Relaxed point defects in Ti5Al2C3 (R-3m)

Each is one defect in a periodic cell, named by the atoms that it adds and removes. Nearby atoms may have rearranged, and its site needn't be the most stable one. Unless it was free, the lattice is the bulk crystal's, which may come from another functional.

V in place of one Ti atom (Al18C27Ti44V), relaxed in r2SCAN:
90
Lattice="-3.0635 3.5374 16.1781 -7.6588 -4.4218 16.1781 -1.5318 -0.8844 32.3563" pbc="T T T"
Ti -3.065 -1.769 6.949
Ti -1.534 0.885 6.948
C -1.533 -0.885 8.093
Al -3.075 -1.776 11.513
Al -1.489 0.859 11.55
Ti -4.593 -2.652 13.807
Ti -3.054 0.005 13.798
C -6.129 -3.539 14.874
C -4.594 -0.88 14.874
C -1.501 -0.867 14.867
C -3.062 1.769 14.879
Ti -3.057 -1.765 16.166
Ti -1.533 0.886 16.175
C -4.595 -2.653 17.458
C -3.063 0 17.465
Ti -6.128 -3.538 18.535
Ti -4.596 -0.886 18.535
Ti -1.533 -0.885 18.542
Ti -3.065 1.768 18.542
Al -7.658 -4.422 20.842
Al -6.126 -1.768 20.841
Al -3.063 -1.768 20.842
Al -4.596 0.885 20.842
Ti -6.126 -3.537 23.126
Ti -7.659 -0.885 23.127
Ti -4.597 -0.885 23.129
Ti -1.532 -0.885 23.129
Ti -3.064 1.766 23.126
C -7.66 -2.653 24.271
C -4.597 -2.654 24.276
C -6.126 -0.001 24.275
C -3.064 0 24.276
Ti -7.66 -4.422 25.409
Ti -6.13 -1.771 25.425
Ti -3.065 -1.769 25.417
Ti -4.596 0.886 25.425
Al -6.172 -3.563 27.728
Al -7.66 -0.873 27.691
Al -4.593 -0.887 27.699
Al -1.536 -0.887 27.699
Al -3.064 1.818 27.728
Ti -9.188 -1.775 29.976
Ti -6.125 -1.775 29.976
Ti -3.061 -1.767 29.981
Ti -4.586 0.891 29.976
V -7.656 -4.42 30.058
C -7.658 -2.686 31.045
C -4.595 -2.653 31.057
C -6.123 -0.001 31.052
C -3.062 0.001 31.057
Ti -7.658 -0.891 32.344
Ti -4.593 -0.885 32.346
Ti -1.533 -0.885 32.346
Ti -6.125 -3.536 32.353
Ti -3.063 1.767 32.353
C -9.19 -1.769 33.643
C -6.127 -1.768 33.643
C -3.063 -1.769 33.645
C -4.595 0.885 33.643
C -7.658 -4.422 33.652
Ti -7.66 -2.654 34.72
Ti -4.597 -2.654 34.72
Ti -6.129 0 34.713
Ti -3.065 -0.001 34.72
Al -9.19 -3.538 37.021
Al -6.126 -3.537 37.02
Al -7.657 -0.884 37.019
Al -4.595 -0.885 37.02
Ti -7.659 -2.653 39.305
Ti -6.128 -0.001 39.307
C -9.191 -1.77 40.449
C -7.661 -4.423 40.453
C -6.128 -1.767 40.453
C -4.595 0.883 40.454
Ti -9.192 -3.536 41.603
Ti -6.128 -3.538 41.594
Ti -7.662 -0.885 41.603
Ti -4.594 -0.886 41.603
Al -7.65 -2.659 43.87
Al -6.128 0.004 43.877
Ti -9.194 -3.532 46.154
Ti -7.663 -0.88 46.154
C -9.219 -1.751 47.223
Ti -7.665 -2.649 48.522
Ti -6.126 0.003 48.524
C -9.19 -3.537 49.821
C -7.659 -0.885 49.821
Ti -9.192 -1.769 50.898
Al -10.722 -2.652 53.199
Ti -10.722 -2.655 57.781

V in place of one Al atom (Al17C27Ti45V, net moment 3.5 μB), relaxed in r2SCAN:
90
Lattice="-3.0635 3.5374 16.1781 -7.6588 -4.4218 16.1781 -1.5318 -0.8844 32.3563" pbc="T T T"
Ti -3.056 -1.764 6.944
Ti -1.527 0.882 6.947
C -1.531 -0.884 8.107
Al -3.065 -1.769 11.512
Al -1.537 0.887 11.517
Ti -4.595 -2.653 13.804
Ti -3.063 0 13.805
C -6.126 -3.537 14.88
C -4.595 -0.884 14.882
C -1.531 -0.884 14.881
C -3.064 1.768 14.88
Ti -6.126 -1.768 16.175
Ti -3.064 -1.769 16.174
Ti -4.595 0.883 16.175
Ti -1.532 0.883 16.175
C -4.595 -2.653 17.469
C -3.064 -0.001 17.469
Ti -6.13 -3.539 18.544
Ti -4.596 -0.885 18.547
Ti -1.532 -0.885 18.547
Ti -3.064 1.77 18.545
V -7.659 -4.422 20.841
Al -6.14 -1.792 20.843
Al -3.06 -1.767 20.843
Al -4.582 0.911 20.843
Ti -6.132 -3.54 23.125
Ti -7.659 -0.893 23.122
Ti -4.595 -0.884 23.121
Ti -1.531 -0.884 23.121
Ti -3.064 1.774 23.125
C -7.659 -2.654 24.285
C -4.595 -2.653 24.27
C -6.127 0 24.265
C -3.063 0 24.271
Ti -7.659 -4.422 25.432
Ti -6.125 -1.766 25.418
Ti -3.063 -1.769 25.418
Ti -4.596 0.881 25.419
Al -6.123 -3.535 27.696
Al -7.659 -0.881 27.691
Al -4.594 -0.885 27.694
Al -1.533 -0.885 27.694
Al -3.064 1.763 27.695
Ti -7.659 -4.422 29.985
Ti -9.19 -1.768 29.983
Ti -6.126 -1.768 29.986
Ti -3.062 -1.768 29.984
Ti -4.595 0.885 29.983
C -7.658 -2.654 31.059
C -4.596 -2.654 31.059
C -6.127 0 31.06
C -3.064 0 31.058
Ti -1.532 -0.885 32.347
Ti -6.127 -3.538 32.358
Ti -7.658 -0.884 32.353
Ti -4.596 -0.883 32.353
Ti -3.065 1.769 32.353
C -9.191 -1.769 33.639
C -3.064 -1.769 33.638
C -4.596 0.885 33.647
C -7.659 -4.422 33.652
C -6.127 -1.769 33.652
Ti -7.666 -2.65 34.725
Ti -4.59 -2.65 34.725
Ti -6.128 0 34.725
Ti -3.063 -0.001 34.723
Al -9.203 -3.514 37.021
Al -6.127 -3.538 37.022
Al -7.685 -0.884 37.021
Al -4.566 -0.886 37.021
Ti -7.667 -2.649 39.3
Ti -6.127 0 39.3
C -7.658 -4.422 40.443
C -6.127 -1.769 40.443
C -4.595 0.884 40.449
C -9.192 -1.768 40.463
Ti -9.19 -3.54 41.596
Ti -6.127 -3.537 41.588
Ti -7.656 -0.884 41.596
Ti -4.598 -0.883 41.597
Al -7.656 -2.655 43.869
Al -6.127 0.001 43.872
Ti -9.19 -3.538 46.162
Ti -7.658 -0.884 46.164
C -9.191 -1.768 47.237
C -9.191 -3.538 49.817
C -7.659 -0.885 49.83
Ti -9.192 -1.776 50.903
Al -10.709 -2.676 53.199
Ti -10.724 -2.651 57.775

V in place of one C atom (Al18C26Ti45V), relaxed in r2SCAN:
90
Lattice="-3.0635 3.5374 16.1781 -7.6588 -4.4218 16.1781 -1.5318 -0.8844 32.3563" pbc="T T T"
Ti -1.56 0.869 6.924
Ti -3.089 -1.783 6.96
C -1.55 -0.894 8.079
Ti -4.326 -2.497 9.883
Al -1.529 0.951 11.521
Al -2.688 -1.552 11.633
Ti -3.061 0.016 13.835
C -4.6 -0.893 14.871
C -3.075 1.772 14.898
Ti -1.533 0.882 16.183
C -3.072 -0.004 17.462
Ti -4.598 -0.891 18.534
Ti -3.076 1.762 18.538
Al -7.653 -4.419 20.836
Al -6.053 -1.797 20.782
Al -3.055 -1.763 20.85
Al -4.645 0.871 20.836
Ti -7.601 -1.039 22.873
Ti -6.141 -3.545 23.11
Ti -4.618 -0.896 23.124
Ti -1.49 -0.859 23.133
Ti -3.092 1.754 23.102
C -7.686 -2.684 24.226
C -4.616 -2.664 24.273
C -6.232 0.006 24.278
C -3.071 -0.008 24.251
Ti -7.674 -4.43 25.401
Ti -6.198 -1.757 25.377
Ti -3.071 -1.772 25.408
Ti -4.573 0.882 25.409
Al -6.114 -3.53 27.686
Al -4.667 -0.866 27.679
Al -1.571 -0.907 27.708
Al -3.004 1.738 27.699
Al -7.68 -1.094 27.771
Ti -7.653 0.887 29.925
Ti -9.2 -1.776 30.003
Ti -6.132 -1.783 30.007
Ti -4.58 0.878 30.013
C -9.185 0.002 31.045
C -6.136 -0.001 31.049
C -7.667 -2.662 31.075
C -3.066 -0.012 31.076
C -4.596 2.652 31.077
Ti -7.664 -0.885 32.348
Ti -6.137 1.762 32.345
Ti -4.605 -0.89 32.356
Ti -3.066 1.767 32.361
C -9.197 -1.775 33.649
C -6.138 -1.772 33.646
C -7.664 0.881 33.632
C -4.602 0.878 33.64
Ti -7.668 -2.654 34.737
Ti -9.195 -0.003 34.707
Ti -6.133 0 34.712
Ti -3.075 -0.009 34.716
Ti -4.611 2.643 34.709
Al -9.268 -3.588 36.97
Al -6.11 -3.527 36.968
Al -4.632 -0.92 37.014
Al -7.646 -0.806 36.96
Ti -7.765 -2.524 39.051
Ti -6.149 -0.012 39.302
C -9.232 -1.775 40.404
C -4.607 0.883 40.429
C -6.175 -1.861 40.456
V -6.794 -3.922 40.623
Ti -9.242 -3.517 41.609
Ti -7.685 -0.95 41.556
Ti -4.588 -0.863 41.587
Al -7.851 -2.566 43.949
Al -6.147 -0.072 43.857
Ti -9.201 -3.543 46.181
Ti -10.73 -0.889 46.156
Ti -7.674 -0.883 46.185
Ti -6.139 1.761 46.162
C -9.201 -1.773 47.253
C -7.664 0.881 47.25
Ti -7.661 -2.659 48.526
Ti -9.203 -0.008 48.541
Ti -6.136 -0.006 48.534
Ti -4.6 2.649 48.535
C -9.198 -3.541 49.827
C -10.727 -0.888 49.837
C -7.667 -0.893 49.824
C -6.135 1.763 49.821
Ti -9.195 -1.778 50.915
Ti -7.669 0.878 50.886
Al -10.805 -2.695 53.148
Ti -10.731 -2.707 57.787
